Relaxed structures from a DFT study of a Si dangling bond (backed by three Si) near the interface of nitrided SiO2 on Si(001)

They can include metastable forms and reference structures, such as a clean host or a free molecule. Learned potentials proposed many of the starting structures, and made any amorphous part.

A periodic cell (H9N18O158Si338, charge +1), relaxed in HSE06:
523
Lattice="12.1738 12.1738 0 -12.1738 12.1738 0 0.1774 0.0424 29.7856" pbc="T T T"
O 0.739 5.753 0.162
O -7.298 9.832 0.191
O 4.877 9.831 0.191
O 0.739 17.925 0.164
Si -1.473 11.73 0.345
Si 10.701 11.73 0.344
O -4.957 14.764 0.341
O 7.216 14.763 0.342
Si -10.561 12.469 0.379
Si 1.612 12.468 0.379
Si 4.024 5.376 0.578
Si -1.407 7.88 0.618
Si -5.805 10.361 0.626
Si 6.369 10.361 0.627
Si -3.409 15.22 0.577
Si 8.763 15.22 0.577
Si 4.023 17.549 0.579
Si -1.406 20.053 0.619
O 1.286 3.401 0.671
Si -8.749 9.271 0.731
Si 3.426 9.271 0.731
Si -6.392 14.086 0.682
Si 5.781 14.086 0.683
O 1.287 15.573 0.67
Si -3.678 6.988 0.752
Si -3.677 19.161 0.752
Si 0.072 6.337 1.579
Si 0.072 18.51 1.58
Si 1.41 2.202 1.773
Si -1.231 9.88 1.822
Si -2.379 13.433 1.752
Si 9.794 13.433 1.752
Si 1.41 14.375 1.774
Si -1.23 22.054 1.821
Si -3.561 4.959 1.91
Si 3.755 7.287 1.895
Si -4.823 8.639 1.918
Si 7.352 8.639 1.918
Si -7.318 15.835 1.921
Si 4.856 15.834 1.923
Si -3.559 17.132 1.91
Si 3.754 19.46 1.894
Si -9.753 10.932 1.969
Si 2.422 10.932 1.968
Si -6.07 12.207 2.016
Si 6.103 12.207 2.017
Si -0.532 1.839 3.12
Si -1.613 5.44 3.108
Si 1.837 6.756 3.14
Si -0.532 14.014 3.122
Si -1.612 17.614 3.108
Si 1.838 18.929 3.141
Si -4.146 12.788 3.229
Si 8.028 12.788 3.229
Si -5.435 16.495 3.214
Si 6.738 16.495 3.215
Si -6.616 7.915 3.255
Si 5.558 7.916 3.256
Si -3.007 9.285 3.255
Si 9.168 9.285 3.255
Si 0.599 10.302 3.253
Si -7.936 11.638 3.308
Si 4.237 11.639 3.308
Si -9.092 15.14 3.267
Si 3.081 15.14 3.269
Si 0.599 22.475 3.254
Si 0.038 0.022 4.54
Si -1.116 3.648 4.536
Si 2.432 4.883 4.495
Si -2.317 7.329 4.454
Si 0.038 12.196 4.54
Si -4.793 14.646 4.544
Si 7.38 14.645 4.545
Si -1.114 15.824 4.538
Si 2.432 17.057 4.497
Si -2.316 19.502 4.455
Si -6.025 6.105 4.613
Si 1.252 8.508 4.596
Si -7.276 9.757 4.575
Si 4.897 9.759 4.577
Si -6.023 18.278 4.612
Si 1.252 20.681 4.597
Si -3.595 11.026 4.67
Si 8.58 11.026 4.67
Si -8.471 13.415 4.699
Si 3.702 13.415 4.701
Si -2.965 3.079 5.899
Si 0.665 4.277 5.921
Si 4.272 5.489 5.887
Si -4.146 6.723 5.876
Si -0.573 7.918 5.926
Si -9.085 9.132 5.934
Si 3.086 9.135 5.935
Si -5.451 10.377 5.945
Si 6.723 10.379 5.945
Si -2.965 15.254 5.899
Si 0.666 16.453 5.926
Si 4.271 17.661 5.89
Si -4.144 18.897 5.876
Si -0.572 20.092 5.928
Si -1.742 11.61 5.967
Si 10.432 11.612 5.967
Si -10.335 12.792 5.962
Si 1.838 12.792 5.963
Si -6.598 14.032 5.956
Si 5.576 14.031 5.957
Si 1.264 2.468 7.297
Si -3.572 4.907 7.265
Si 0.048 6.101 7.28
Si 3.695 7.302 7.279
Si -4.799 8.534 7.259
Si 7.377 8.535 7.257
Si -1.152 9.752 7.291
Si -9.699 10.955 7.29
Si 2.472 10.957 7.294
Si -6.031 12.195 7.31
Si 6.143 12.195 7.313
Si -2.365 13.442 7.289
Si 9.808 13.441 7.291
Si 1.265 14.642 7.298
Si -7.255 15.864 7.278
Si 4.917 15.862 7.28
Si -3.569 17.083 7.266
Si 0.05 18.278 7.287
Si 3.693 19.475 7.282
Si -1.152 21.927 7.291
Si 3.096 3.072 8.646
Si -1.765 5.514 8.646
Si 1.873 6.708 8.645
Si -6.634 7.911 8.619
Si 5.539 7.918 8.616
Si -2.988 9.147 8.635
Si 9.185 9.153 8.635
Si -7.871 11.578 8.64
Si 4.302 11.58 8.643
Si -4.187 12.801 8.635
Si 7.987 12.802 8.639
Si 3.096 15.243 8.648
Si -5.42 16.49 8.62
Si 6.754 16.485 8.622
Si -0.552 1.87 8.659
Si 0.667 10.338 8.664
Si -0.554 14.043 8.658
Si -1.763 17.689 8.652
Si 1.875 18.885 8.657
Si 0.673 22.511 8.66
Si -1.145 3.705 10.002
Si 2.507 4.904 10.02
Si -6.023 6.119 10.018
Si 6.154 6.127 10.015
Si -2.384 7.332 10.015
Si 1.268 8.512 10.03
Si -7.27 9.734 9.982
Si 4.905 9.736 9.985
Si -3.592 10.969 9.991
Si 8.581 10.97 9.996
Si -12.11 12.186 9.977
Si 0.061 12.192 9.983
Si -8.487 13.405 9.982
Si 3.688 13.406 9.989
Si -4.802 14.643 9.953
Si 7.369 14.642 9.96
Si -1.139 15.878 10.005
Si 2.508 17.074 10.024
Si -2.38 19.515 10.014
Si 1.266 20.695 10.042
Si -2.98 3.094 11.318
Si -5.434 10.334 11.317
Si 6.734 10.35 11.326
Si -1.755 11.568 11.335
Si 10.427 11.569 11.33
Si -6.642 14.032 11.284
Si 5.532 14.028 11.295
Si -2.983 15.275 11.314
Si 0.679 4.295 11.372
Si 4.326 5.553 11.393
Si -4.198 6.713 11.389
Si -0.567 7.927 11.391
Si 3.09 9.128 11.386
Si -10.299 12.786 11.357
Si 1.875 12.778 11.36
Si 0.685 16.461 11.379
Si 4.328 17.711 11.399
Si -4.198 18.91 11.384
Si -0.57 20.108 11.403
Si 3.098 21.307 11.398
Si -6.084 12.18 12.604
Si 6.085 12.185 12.628
Si -2.327 13.449 12.615
Si 9.84 13.433 12.61
Si 1.301 2.448 12.696
Si -3.584 4.87 12.741
Si -4.829 8.545 12.733
Si 7.345 8.562 12.737
Si -1.158 9.771 12.742
Si 2.431 10.94 12.74
Si -9.753 10.954 12.748
Si 1.319 14.618 12.705
Si 4.99 15.849 12.675
Si -7.187 15.856 12.655
Si -3.573 17.066 12.722
Si 0.047 18.269 12.75
Si 0.043 6.097 12.751
Si 3.714 7.362 12.822
Si 3.71 19.525 12.819
Si -1.169 21.954 12.754
Si -4.213 12.798 13.839
Si 7.965 12.834 13.842
Si -0.527 1.816 14.029
Si -7.863 11.545 14.032
Si 4.276 11.557 14.03
Si -0.516 13.99 14.032
Si 3.194 15.226 14.011
Si -8.996 15.265 13.983
Si -1.756 5.414 14.121
Si 1.826 6.743 14.135
Si -2.989 9.149 14.065
Si 9.166 9.187 14.089
Si 6.776 16.42 14.107
Si -5.407 16.472 14.069
Si -1.756 17.602 14.12
Si 1.83 18.907 14.14
Si -6.6 7.953 14.178
Si 5.571 7.988 14.186
Si 0.621 10.35 14.181
Si 0.618 22.526 14.194
Si -3.589 11.094 15.271
Si 8.535 11.133 15.292
Si -8.477 13.429 15.345
Si 7.414 14.527 15.349
Si -4.693 14.612 15.308
Si 2.516 4.854 15.358
Si -2.381 7.283 15.379
Si 3.763 13.398 15.372
Si 2.527 17.013 15.355
Si -2.384 19.474 15.372
Si -1.132 3.56 15.48
Si -7.216 9.841 15.534
Si 4.965 9.885 15.544
Si 0.029 12.223 15.511
Si 12.18 12.224 15.514
Si -1.118 15.746 15.47
Si -6.006 18.239 15.49
Si 6.17 18.214 15.495
Si 1.183 8.527 15.593
Si 1.181 20.693 15.594
Si -6.328 13.278 16.177
Si -5.487 11.084 16.636
Si 5.763 13.447 16.609
Si 0.877 3.864 16.694
Si 4.17 5.826 16.71
Si -4.244 6.975 16.727
Si 6.63 11.219 16.68
Si -2.037 12.162 16.677
Si 10.113 12.179 16.685
Si 1.874 13.088 16.732
Si -2.762 14.563 16.671
Si 9.365 14.58 16.665
Si 0.889 16.037 16.699
Si 4.171 17.991 16.716
Si -4.24 19.157 16.723
Si 3.191 8.896 16.8
Si -10.339 13.075 16.754
Si 3.18 21.056 16.812
Si -0.795 8.083 16.879
H -1.382 9.453 16.924
Si -0.797 20.258 16.881
H -1.372 21.632 16.925
O 3.713 7.363 17.004
O -4.938 8.486 17.028
O 7.241 8.489 17.012
O 3.716 19.531 17.014
O 1.404 2.402 17.261
O 1.389 14.573 17.262
O 0.723 4.878 17.953
O -9.838 12.143 18
O 2.326 12.146 17.995
H 5.588 14.009 17.974
O 0.724 17.054 17.954
O -3.138 15.369 18.085
O 9.028 15.383 18.096
O 4.228 5.166 18.201
N -2.207 11.345 18.225
N 9.97 11.345 18.229
O 4.224 17.339 18.21
N -4.982 10.796 18.324
N 7.196 10.805 18.339
N -9.161 9.486 18.449
N 3.01 9.488 18.442
O 0.418 10.47 18.381
O 0.422 22.646 18.382
Si -5.136 9.09 18.538
Si 7.039 9.104 18.515
Si -10.217 10.791 18.826
Si 1.957 10.795 18.818
Si -3.76 6.681 19.023
O 5.567 8.749 19.031
Si -3.763 18.862 19.018
O -6.608 8.75 19.055
Si -3.696 11.671 19.069
Si 8.481 11.669 19.083
Si -0.985 7.465 19.233
Si -0.975 10.571 19.2
O -3.999 13.269 19.24
Si -0.986 19.64 19.235
Si -0.976 22.749 19.2
O 8.203 13.269 19.269
O -4.043 8.272 19.42
O 8.129 8.277 19.405
Si 0.839 5.222 19.527
O -5.019 5.829 19.542
Si -3.792 14.868 19.488
Si 8.386 14.87 19.498
Si 0.837 17.393 19.529
O -5.018 18.005 19.542
Si -8.108 8.736 19.624
Si 4.071 8.741 19.61
Si 3.81 5.59 19.718
N -2.22 6.204 19.665
O 0.427 6.789 19.702
Si 3.808 17.759 19.727
N -2.223 18.379 19.664
O 0.424 18.96 19.706
O -5.271 15.458 19.842
O 3.721 7.19 19.928
O 6.911 15.457 19.874
O 3.715 19.361 19.938
N -1.216 9.016 20.041
N -1.209 21.19 20.042
O 2.341 4.983 20.059
O 2.338 17.154 20.067
O -0.291 4.342 20.277
O -0.298 16.513 20.273
O -10.197 11.042 20.416
O 1.973 11.039 20.411
O -0.842 11.7 20.374
O 11.345 11.7 20.376
Si -5.629 16.894 20.531
Si 6.548 16.896 20.542
O -3.421 11.16 20.582
O 8.77 11.154 20.594
Si -1.805 4.794 20.697
O 4.948 4.912 20.652
Si -1.81 16.969 20.692
O 4.949 17.09 20.661
N -2.782 3.302 20.788
N -2.792 15.473 20.778
O -8.144 9.612 20.988
O 4.033 9.612 20.977
Si -2.095 11.677 21.401
Si 10.094 11.678 21.407
Si 2.911 10.575 21.646
Si -9.264 10.579 21.654
Si -1.45 9.02 21.782
Si -1.442 21.196 21.783
O -4.855 17.14 21.933
O 7.325 17.158 21.939
O -2.358 13.078 22.052
O 9.835 13.079 22.063
O -1.675 5.331 22.238
O -2.754 8.196 22.248
O -1.683 17.499 22.235
O -2.748 20.373 22.246
O -8.699 11.938 22.309
O 3.474 11.933 22.308
Si -2.875 14.573 22.297
Si 9.309 14.572 22.303
O -1.712 10.503 22.408
O 10.483 10.504 22.413
O -0.144 8.492 22.576
O -0.138 20.658 22.578
O 2.15 9.712 22.763
O 2.148 21.892 22.77
O -4.331 14.399 23.022
O 7.85 14.395 23.025
O -6.338 12.683 23.08
O 5.836 12.685 23.077
O -1.793 3.005 23.329
O -1.796 15.173 23.32
Si -5.136 5.642 23.388
Si -5.134 17.809 23.379
Si -1.187 4.481 23.535
O 5.443 5.534 23.463
O -4.737 7.204 23.537
Si -1.189 16.649 23.531
O 5.441 17.712 23.467
O -4.732 19.369 23.521
O 0.419 4.437 23.628
Si 0.928 9.12 23.616
Si -7.87 12.486 23.57
Si 4.305 12.484 23.566
O 0.416 16.606 23.623
Si 0.928 21.29 23.621
Si -3.44 8.166 23.727
Si -3.438 20.336 23.722
O 2.894 5.252 24.011
Si -5.195 13.399 23.982
Si 6.98 13.396 23.98
O 2.89 17.426 24.012
O -8.331 13.933 24.167
O 3.842 13.93 24.165
O -3.8 9.645 24.313
O 8.374 9.637 24.315
O -4.395 4.773 24.536
O -4.393 16.941 24.529
Si 4.372 5.433 24.637
O 1.386 7.923 24.595
O 0.354 10.292 24.555
O -4.266 12.242 24.568
O 7.903 12.235 24.569
Si 4.369 17.606 24.638
O 1.393 20.094 24.597
O 0.351 22.458 24.562
Si 1.574 4.651 24.726
H -2.513 7.537 24.661
O -8.008 11.387 24.749
O 4.17 11.387 24.748
Si 1.57 16.822 24.724
H -2.516 19.702 24.658
O -1.822 5.029 24.91
O -1.822 17.195 24.907
O -1.903 11.437 25.088
O 10.268 11.433 25.09
Si -3.457 10.991 25.162
Si 8.714 10.986 25.163
O -5.996 14.13 25.224
O 6.177 14.129 25.222
Si -7.551 14.632 25.436
Si 4.622 14.629 25.434
O 4.533 6.785 25.506
O 4.659 16.25 25.473
O -7.512 16.252 25.474
O 4.527 18.956 25.511
O 1.89 3.31 25.561
Si -3.215 4.636 25.644
O 1.886 15.482 25.56
Si -3.217 16.806 25.641
Si -0.529 10.912 25.742
Si -0.531 23.084 25.746
O 1.103 5.666 25.867
O -6.823 9.386 25.916
O 5.353 9.387 25.919
O 1.095 17.836 25.863
Si 0.875 7.233 25.966
Si 0.877 19.405 25.966
Si -7.821 10.653 26.159
Si 4.356 10.654 26.159
O -0.692 19.595 26.249
O -0.694 7.416 26.252
O -3.132 15.318 26.27
O 9.045 15.321 26.27
Si -6.922 7.858 26.481
Si 5.253 7.859 26.481
O -11.851 12.046 26.503
O 0.324 12.046 26.503
O -9.2 10.007 26.728
O 2.977 10.01 26.727
O -3.82 10.777 26.721
O 8.352 10.773 26.722
O -3.484 5.652 26.847
O -5.451 7.361 26.843
O 6.723 7.361 26.846
O -3.486 17.824 26.842
O -0.926 9.86 26.892
N -8.395 14.232 26.907
N 3.777 14.231 26.906
O -0.927 22.036 26.901
Si 2.29 2.936 27.086
Si 2.289 15.11 27.085
O 1.67 7.807 27.234
O 1.674 19.973 27.235
O -2.973 8.188 27.267
Si -1.377 8.393 27.335
O -7.338 11.755 27.26
O 4.837 11.756 27.261
O -2.972 20.359 27.267
Si -1.376 20.566 27.336
Si -4.037 7.002 27.506
O -1.377 13.683 27.494
O 10.798 13.685 27.496
Si -4.036 19.173 27.506
Si -2.784 14.448 27.601
Si 9.391 14.449 27.601
O 1.157 2.009 27.723
Si 2.854 8.744 27.739
O 1.155 14.184 27.723
Si 2.854 20.915 27.74
Si 0.061 0.847 27.77
O 4.267 7.941 27.764
Si 0.061 13.021 27.77
H -4.906 13.523 27.806
H 7.269 13.523 27.8
O 4.27 20.118 27.767
N -3.941 13.228 27.872
N 8.234 13.228 27.869
O 2.329 4.233 28.079
Si -3.73 11.556 28.137
Si 8.444 11.556 28.137
Si -7.967 13.032 28.059
Si 4.206 13.033 28.059
O 2.328 16.407 28.078
O -0.852 8.1 28.82
O -0.851 20.268 28.82
O -2.648 3.315 28.854
O -2.308 11.341 28.909
O 9.866 11.342 28.909
O -2.647 15.489 28.853
O -9.225 12.612 28.991
O 2.948 12.612 28.991
O -6.828 13.659 29.023
O 5.343 13.662 29.025
O -4.219 6.774 29.08
O -4.865 10.858 29.053
O 7.309 10.86 29.055
O -4.215 18.942 29.08
H 5.106 5.626 29.205
H 5.106 17.798 29.205
O 2.567 9.186 29.252
O 2.566 21.359 29.252
N 0.211 0.119 29.357
N 0.21 12.293 29.357
Si 2.083 4.688 29.632
Si 2.083 16.861 29.631
